Relaxed structures from a DFT study of Zr(NMe2)4 adsorbed on fluorinated monoclinic HfO2(001), with 7.6 bridging F per nm²

They can include metastable forms and reference structures, such as a clean host or a free molecule. Learned potentials proposed many of the starting structures, and made any amorphous part.

A slab (C8F16H24Hf32N4O56Zr), relaxed in r2SCAN+rVV10 with the first 28 atoms held:
141
Lattice="10.179 0 0 0 10.3684 0 0 0 34" pbc="T T F"
F 4.031 1.17 5
F 9.121 1.17 5
F 4.032 6.354 5
F 9.121 6.354 5
O 4.256 3.743 5.235
O 9.346 3.743 5.235
O 4.256 8.927 5.235
O 9.346 8.927 5.235
F 1.398 0.967 5.609
F 6.487 0.967 5.609
F 1.398 6.151 5.609
F 6.488 6.151 5.609
Hf 3.034 4.912 6.149
Hf 8.123 4.912 6.149
Hf 3.034 10.096 6.149
Hf 8.123 10.096 6.149
Hf 0.001 2.387 6.374
Hf 5.09 2.387 6.374
Hf 0.001 7.572 6.374
Hf 5.09 7.572 6.374
O 1.676 3.53 6.748
O 6.765 3.53 6.748
O 1.676 8.714 6.748
O 6.765 8.714 6.748
O 3.606 1.24 7.465
O 8.695 1.24 7.466
O 3.606 6.424 7.466
O 8.695 6.424 7.465
O 4.039 3.888 7.762
O 9.128 3.889 7.763
O 4.038 9.074 7.777
O 9.128 9.073 7.775
O 0.852 1.598 8.27
O 5.937 1.602 8.274
O 0.85 6.788 8.265
O 5.94 6.788 8.263
Hf 2.465 2.769 8.658
Hf 7.553 2.772 8.659
Hf 2.457 7.962 8.67
Hf 7.543 7.967 8.67
Hf 4.721 0.219 9.127
Hf 9.81 0.219 9.121
Hf 4.702 5.411 9.103
Hf 9.789 5.413 9.105
O 1.264 4.217 9.434
O 6.353 4.215 9.439
O 1.289 9.413 9.459
O 6.379 9.42 9.457
O 3.135 6.508 10.048
O 3.139 1.32 10.068
O 8.232 1.319 10.059
O 8.223 6.514 10.051
O 3.607 3.837 10.322
O 8.693 3.839 10.325
O 3.629 9.032 10.365
O 8.72 9.038 10.359
O 0.384 6.127 10.946
O 5.478 6.128 10.94
O 0.387 0.923 10.981
O 5.472 0.925 10.992
Hf 2.039 4.939 11.258
Hf 7.132 4.941 11.266
Hf 2.072 10.134 11.323
Hf 7.172 10.141 11.334
Hf 4.264 2.388 11.726
Hf 9.334 2.371 11.724
Hf 4.32 7.593 11.732
Hf 9.39 7.604 11.728
O 0.801 3.541 12.101
O 5.873 3.575 12.116
O 0.89 8.685 12.095
O 5.986 8.684 12.083
O 7.744 1.322 12.644
O 2.738 6.457 12.615
O 7.816 6.469 12.623
O 2.674 1.314 12.671
O 3.133 3.936 12.88
O 8.23 3.941 12.887
O 3.209 9.134 12.984
O 8.315 9.143 12.987
O 5.092 6.808 13.646
O 10.175 6.808 13.627
O 4.971 1.717 13.696
O 10.059 1.705 13.658
Hf 1.615 2.734 13.924
Hf 1.708 7.856 13.949
Hf 6.733 2.752 13.969
Hf 6.818 7.926 13.974
Hf 3.758 5.392 14.214
Hf 8.816 5.428 14.217
Hf 3.78 0.265 14.412
Hf 8.856 0.303 14.522
F 5.441 9.37 14.6
F 0.331 4.273 14.7
F 0.386 9.3 14.727
F 5.383 4.215 14.8
O 2.125 1.213 15.175
O 7.388 1.375 15.181
O 2.516 6.499 15.164
O 7.61 6.573 15.176
F 2.769 3.821 15.331
F 7.832 3.953 15.342
F 2.756 9.006 15.423
F 7.812 9.097 15.444
H 0.427 2.699 16.371
N 4.105 0.386 16.613
N 9.773 0.74 16.601
H 4.039 2.505 16.582
H 8.856 2.664 16.614
H 9.571 7.881 16.578
H 5.669 1.814 16.734
H 0.639 6.634 16.819
C 9.795 2.188 16.891
Zr 1.745 0.016 16.998
C 4.619 1.698 17.029
H 4.614 8.73 16.992
H 5.988 9.842 16.981
C 0.146 7.51 17.271
C 4.937 9.737 17.265
H 8.742 9.48 17.535
C 8.879 0.181 17.648
H 7.896 0.663 17.59
N 1.111 8.533 17.605
H 2.74 7.193 17.843
H 9.957 2.349 17.96
H 2.347 2.876 17.992
H 4.575 1.803 18.118
H 9.799 7.153 18.17
C 2.202 7.982 18.389
H 4.875 9.838 18.358
H 9.297 0.377 18.641
H 2.932 8.759 18.657
N 1.831 0.995 18.807
C 2.158 2.401 18.956
H 1.844 7.565 19.342
H 1.331 2.945 19.436
H 3.047 2.551 19.586
H 1.156 9.766 19.998
C 1.505 0.424 20.101
H 0.707 1.001 20.592
H 2.371 0.435 20.78

A slab (C8F16H24Hf32N4O56Zr), relaxed in r2SCAN+rVV10 with the first 28 atoms held:
141
Lattice="10.179 0 0 0 10.3684 0 0 0 34" pbc="T T F"
F 4.031 1.17 5
F 9.121 1.17 5
F 4.032 6.354 5
F 9.121 6.354 5
O 4.256 3.743 5.235
O 9.346 3.743 5.235
O 4.256 8.927 5.235
O 9.346 8.927 5.235
F 1.398 0.967 5.609
F 6.487 0.967 5.609
F 1.398 6.151 5.609
F 6.488 6.151 5.609
Hf 3.034 4.912 6.149
Hf 8.123 4.912 6.149
Hf 3.034 10.096 6.149
Hf 8.123 10.096 6.149
Hf 0.001 2.387 6.374
Hf 5.09 2.387 6.374
Hf 0.001 7.572 6.374
Hf 5.09 7.572 6.374
O 1.676 3.53 6.748
O 6.765 3.53 6.748
O 1.676 8.714 6.748
O 6.765 8.714 6.748
O 3.606 1.24 7.465
O 8.695 1.24 7.466
O 3.606 6.424 7.466
O 8.695 6.424 7.465
O 4.038 3.89 7.777
O 9.128 3.889 7.775
O 4.039 9.072 7.762
O 9.128 9.073 7.763
O 0.85 1.603 8.265
O 5.94 1.603 8.263
O 0.851 6.783 8.27
O 5.937 6.786 8.274
Hf 2.457 2.778 8.669
Hf 7.543 2.783 8.67
Hf 2.465 7.953 8.659
Hf 7.554 7.955 8.659
Hf 4.702 0.226 9.103
Hf 9.789 0.229 9.106
Hf 4.721 5.402 9.127
Hf 9.81 5.403 9.121
O 1.264 9.401 9.433
O 6.353 9.399 9.439
O 1.289 4.228 9.459
O 6.379 4.236 9.457
O 3.135 1.323 10.048
O 8.223 1.33 10.052
O 3.139 6.504 10.068
O 8.232 6.503 10.059
O 3.607 9.02 10.322
O 8.693 9.022 10.325
O 3.629 3.847 10.364
O 8.719 3.854 10.358
O 0.384 0.941 10.946
O 5.478 0.943 10.94
O 0.386 6.106 10.982
O 5.472 6.109 10.992
Hf 2.072 4.949 11.323
Hf 7.172 4.956 11.334
Hf 2.039 10.122 11.258
Hf 7.131 10.124 11.267
Hf 4.32 2.408 11.731
Hf 9.389 2.419 11.728
Hf 4.264 7.572 11.726
Hf 9.334 7.554 11.724
O 0.89 3.499 12.094
O 5.987 3.499 12.083
O 0.801 8.724 12.101
O 5.873 8.758 12.117
O 2.738 1.271 12.614
O 7.816 1.284 12.623
O 7.744 6.505 12.645
O 2.675 6.497 12.67
O 3.133 9.119 12.88
O 8.23 9.124 12.887
O 3.208 3.949 12.982
O 8.315 3.958 12.987
O 5.09 1.624 13.646
O 10.174 1.624 13.626
O 4.971 6.901 13.697
O 10.058 6.888 13.659
Hf 1.708 2.669 13.947
Hf 1.615 7.915 13.924
Hf 6.817 2.741 13.974
Hf 6.733 7.936 13.97
Hf 3.758 0.205 14.214
Hf 8.816 0.243 14.217
Hf 3.78 5.448 14.412
Hf 8.855 5.487 14.522
F 5.443 4.187 14.6
F 0.39 4.117 14.725
F 0.331 9.456 14.7
F 5.384 9.399 14.801
O 2.513 1.309 15.162
O 7.608 1.387 15.175
O 2.124 6.391 15.173
O 7.388 6.559 15.183
F 2.769 9.002 15.331
F 7.833 9.136 15.343
F 2.763 3.814 15.42
F 7.813 3.911 15.444
H 0.448 7.873 16.373
H 9.537 2.695 16.568
N 4.1 5.566 16.614
N 9.774 5.922 16.6
H 4.019 7.684 16.591
H 8.876 7.855 16.609
H 5.654 7.005 16.734
H 0.598 1.434 16.781
C 9.809 7.37 16.89
H 4.625 3.544 16.985
H 5.989 4.667 16.986
Zr 1.738 5.179 16.99
C 4.606 6.88 17.032
C 0.118 2.312 17.247
C 4.937 4.552 17.265
H 8.734 4.301 17.538
N 1.098 3.323 17.576
C 8.876 5.37 17.648
H 7.895 5.857 17.587
H 2.723 1.971 17.772
H 9.968 7.531 17.959
H 4.568 6.981 18.122
H 2.348 8.021 18.053
H 9.781 1.951 18.15
C 2.196 2.754 18.337
H 4.869 4.647 18.358
H 2.934 3.523 18.607
H 9.294 5.567 18.641
N 1.821 6.121 18.819
C 2.155 7.522 19.005
H 1.849 2.326 19.289
H 1.33 8.057 19.497
H 3.043 7.651 19.64
H 1.134 4.5 19.97
C 1.493 5.52 20.099
H 0.702 6.091 20.607
H 2.361 5.504 20.775

A slab (C8F16H24Hf32N4O56Zr), relaxed in r2SCAN+rVV10 with the first 28 atoms held:
141
Lattice="10.179 0 0 0 10.3684 0 0 0 34" pbc="T T F"
F 4.031 1.17 5
F 9.121 1.17 5
F 4.032 6.354 5
F 9.121 6.354 5
O 4.256 3.743 5.235
O 9.346 3.743 5.235
O 4.256 8.927 5.235
O 9.346 8.927 5.235
F 1.398 0.967 5.609
F 6.487 0.967 5.609
F 1.398 6.151 5.609
F 6.488 6.151 5.609
Hf 3.034 4.912 6.149
Hf 8.123 4.912 6.149
Hf 3.034 10.096 6.149
Hf 8.123 10.096 6.149
Hf 0.001 2.387 6.374
Hf 5.09 2.387 6.374
Hf 0.001 7.572 6.374
Hf 5.09 7.572 6.374
O 1.676 3.53 6.748
O 6.765 3.53 6.748
O 1.676 8.714 6.748
O 6.765 8.714 6.748
O 3.606 1.24 7.465
O 8.695 1.24 7.466
O 3.606 6.424 7.466
O 8.695 6.424 7.465
O 4.039 3.889 7.776
O 9.124 3.889 7.783
O 4.038 9.072 7.763
O 9.128 9.072 7.762
O 0.852 1.602 8.26
O 5.942 1.599 8.257
O 0.848 6.784 8.274
O 5.944 6.778 8.266
Hf 2.454 2.783 8.671
Hf 7.542 2.778 8.671
Hf 2.464 7.955 8.659
Hf 7.554 7.953 8.659
Hf 4.699 0.23 9.103
Hf 9.793 0.228 9.101
Hf 4.722 5.403 9.12
Hf 9.81 5.404 9.13
O 1.264 9.401 9.438
O 6.351 9.398 9.436
O 1.284 4.229 9.462
O 6.374 4.222 9.471
O 8.228 1.327 10.046
O 3.135 1.328 10.05
O 3.147 6.503 10.055
O 8.228 6.506 10.071
O 3.603 9.024 10.326
O 8.696 9.023 10.32
O 3.63 3.853 10.36
O 8.713 3.855 10.385
O 0.391 0.953 10.936
O 5.487 0.963 10.926
O 0.387 6.115 10.986
O 5.485 6.12 10.973
Hf 2.083 4.957 11.335
Hf 7.156 4.953 11.335
Hf 2.04 10.124 11.267
Hf 7.132 10.135 11.253
Hf 4.301 2.413 11.73
Hf 9.41 2.41 11.738
Hf 4.247 7.556 11.721
Hf 9.355 7.57 11.725
O 0.883 3.522 12.103
O 5.962 3.525 12.122
O 0.786 8.752 12.112
O 5.876 8.756 12.111
O 2.73 1.283 12.621
O 7.826 1.281 12.614
O 2.665 6.51 12.631
O 7.762 6.498 12.68
O 3.139 9.121 12.887
O 8.227 9.126 12.87
O 8.283 3.947 13.03
O 3.221 3.954 12.984
O 0.019 1.613 13.628
O 5.111 1.576 13.607
O 4.993 6.871 13.655
O 10.067 6.883 13.69
Hf 6.709 7.951 13.911
Hf 1.726 2.746 13.978
Hf 6.777 2.703 13.976
Hf 1.652 7.925 13.966
Hf 3.728 0.233 14.218
Hf 8.851 0.229 14.2
Hf 8.864 5.46 14.436
Hf 3.788 5.465 14.519
F 0.284 4.128 14.643
F 5.347 3.993 14.764
F 0.303 9.408 14.77
F 5.407 9.423 14.757
O 2.532 1.385 15.173
O 7.642 1.374 15.164
O 2.306 6.53 15.158
O 7.263 6.502 15.208
F 2.761 9.107 15.346
F 7.863 9.066 15.313
F 2.663 3.922 15.432
F 7.67 3.955 15.515
H 4.824 7.975 16.384
H 9.275 7.783 16.503
N 9.268 5.666 16.613
N 4.698 5.859 16.601
H 0.707 7.037 16.658
H 0.914 4.668 17.02
C 9.838 6.976 16.97
C 4.377 7.234 17.044
H 3.298 7.404 17.032
H 7.873 2.354 17.141
H 9.66 3.635 17.064
Zr 6.987 5.583 17.153
C 10.039 4.627 17.307
H 6.762 8.62 17.333
H 4.204 3.926 17.368
H 2.925 5.145 17.539
C 4.006 4.978 17.573
C 7.402 2.497 18.106
H 9.81 7.129 18.054
H 4.738 7.408 18.064
H 6.552 1.799 18.162
N 6.966 3.864 18.298
C 7.126 8.425 18.341
H 9.97 4.759 18.395
H 8.097 8.933 18.437
H 4.325 5.208 18.596
N 7.251 7.003 18.608
H 8.111 2.2 18.894
H 6.432 8.902 19.048
C 6.324 3.963 19.602
H 5.442 3.308 19.656
H 5.996 4.978 19.826
C 7.852 6.796 19.913
H 8.773 7.387 20.017
H 8.111 5.75 20.07
H 7.013 3.653 20.402
H 7.177 7.111 20.722

A slab (C8F16H24Hf32N4O56Zr), relaxed in r2SCAN+rVV10 with the first 28 atoms held:
141
Lattice="10.179 0 0 0 10.3684 0 0 0 34" pbc="T T F"
F 4.031 1.17 5
F 9.121 1.17 5
F 4.032 6.354 5
F 9.121 6.354 5
O 4.256 3.743 5.235
O 9.346 3.743 5.235
O 4.256 8.927 5.235
O 9.346 8.927 5.235
F 1.398 0.967 5.609
F 6.487 0.967 5.609
F 1.398 6.151 5.609
F 6.488 6.151 5.609
Hf 3.034 4.912 6.149
Hf 8.123 4.912 6.149
Hf 3.034 10.096 6.149
Hf 8.123 10.096 6.149
Hf 0.001 2.387 6.374
Hf 5.09 2.387 6.374
Hf 0.001 7.572 6.374
Hf 5.09 7.572 6.374
O 1.676 3.53 6.748
O 6.765 3.53 6.748
O 1.676 8.714 6.748
O 6.765 8.714 6.748
O 3.606 1.24 7.465
O 8.695 1.24 7.466
O 3.606 6.424 7.466
O 8.695 6.424 7.465
O 4.039 3.888 7.776
O 9.124 3.889 7.783
O 4.038 9.072 7.763
O 9.128 9.072 7.762
O 0.852 1.602 8.26
O 5.943 1.599 8.256
O 0.848 6.784 8.274
O 5.944 6.778 8.266
Hf 2.454 2.783 8.671
Hf 7.543 2.778 8.672
Hf 2.463 7.956 8.659
Hf 7.554 7.953 8.659
Hf 4.699 0.23 9.103
Hf 9.792 0.228 9.101
Hf 4.722 5.403 9.12
Hf 9.81 5.404 9.13
O 1.264 9.4 9.438
O 6.35 9.398 9.436
O 1.284 4.229 9.462
O 6.374 4.221 9.472
O 8.227 1.326 10.046
O 3.134 1.328 10.05
O 3.147 6.503 10.054
O 8.228 6.506 10.071
O 3.603 9.024 10.325
O 8.696 9.023 10.32
O 3.629 3.852 10.36
O 8.713 3.854 10.384
O 0.391 0.953 10.936
O 5.487 0.963 10.926
O 0.387 6.114 10.985
O 5.485 6.12 10.973
Hf 2.083 4.957 11.335
Hf 7.156 4.952 11.335
Hf 2.04 10.124 11.268
Hf 7.131 10.134 11.253
Hf 4.301 2.413 11.731
Hf 9.41 2.41 11.739
Hf 4.247 7.556 11.721
Hf 9.355 7.57 11.725
O 0.882 3.522 12.104
O 5.961 3.525 12.123
O 0.785 8.752 12.112
O 5.875 8.755 12.111
O 2.73 1.283 12.621
O 7.826 1.28 12.614
O 2.663 6.51 12.629
O 7.762 6.498 12.679
O 3.139 9.12 12.887
O 8.227 9.125 12.87
O 8.283 3.946 13.03
O 3.221 3.953 12.985
O 0.018 1.612 13.629
O 5.111 1.575 13.607
O 4.992 6.869 13.653
O 10.068 6.882 13.689
Hf 6.708 7.949 13.911
Hf 1.726 2.745 13.979
Hf 6.777 2.702 13.976
Hf 1.653 7.924 13.966
Hf 3.728 0.233 14.218
Hf 8.851 0.228 14.2
Hf 8.865 5.459 14.436
Hf 3.79 5.463 14.52
F 0.284 4.126 14.645
F 5.348 3.99 14.767
F 0.303 9.406 14.771
F 5.405 9.42 14.758
O 2.531 1.383 15.172
O 7.641 1.371 15.163
O 2.307 6.529 15.157
O 7.262 6.499 15.206
F 2.762 9.107 15.346
F 7.861 9.065 15.312
F 2.664 3.92 15.433
F 7.672 3.952 15.514
H 4.826 7.972 16.389
H 9.264 7.787 16.503
N 9.27 5.669 16.612
N 4.699 5.855 16.601
H 0.699 7.05 16.662
H 0.922 4.683 17.019
C 9.831 6.983 16.971
C 4.375 7.229 17.045
H 3.297 7.4 17.027
H 7.899 2.361 17.144
H 9.675 3.641 17.066
Zr 6.985 5.58 17.152
C 10.047 4.636 17.307
H 6.753 8.62 17.34
H 4.21 3.92 17.365
H 2.929 5.136 17.542
C 4.011 4.971 17.573
H 6.563 1.796 18.14
C 7.413 2.495 18.103
H 9.799 7.135 18.055
H 4.732 7.401 18.066
N 6.973 3.861 18.298
C 7.118 8.422 18.347
H 9.978 4.77 18.395
H 8.087 8.932 18.445
H 4.331 5.2 18.595
N 7.246 6.999 18.609
H 8.109 2.194 18.9
H 6.422 8.894 19.056
C 6.331 3.955 19.602
H 5.45 3.299 19.654
H 5.999 4.97 19.827
C 7.847 6.789 19.913
H 8.764 7.386 20.021
H 8.112 5.744 20.065
H 7.02 3.646 20.402
H 7.17 7.096 20.724
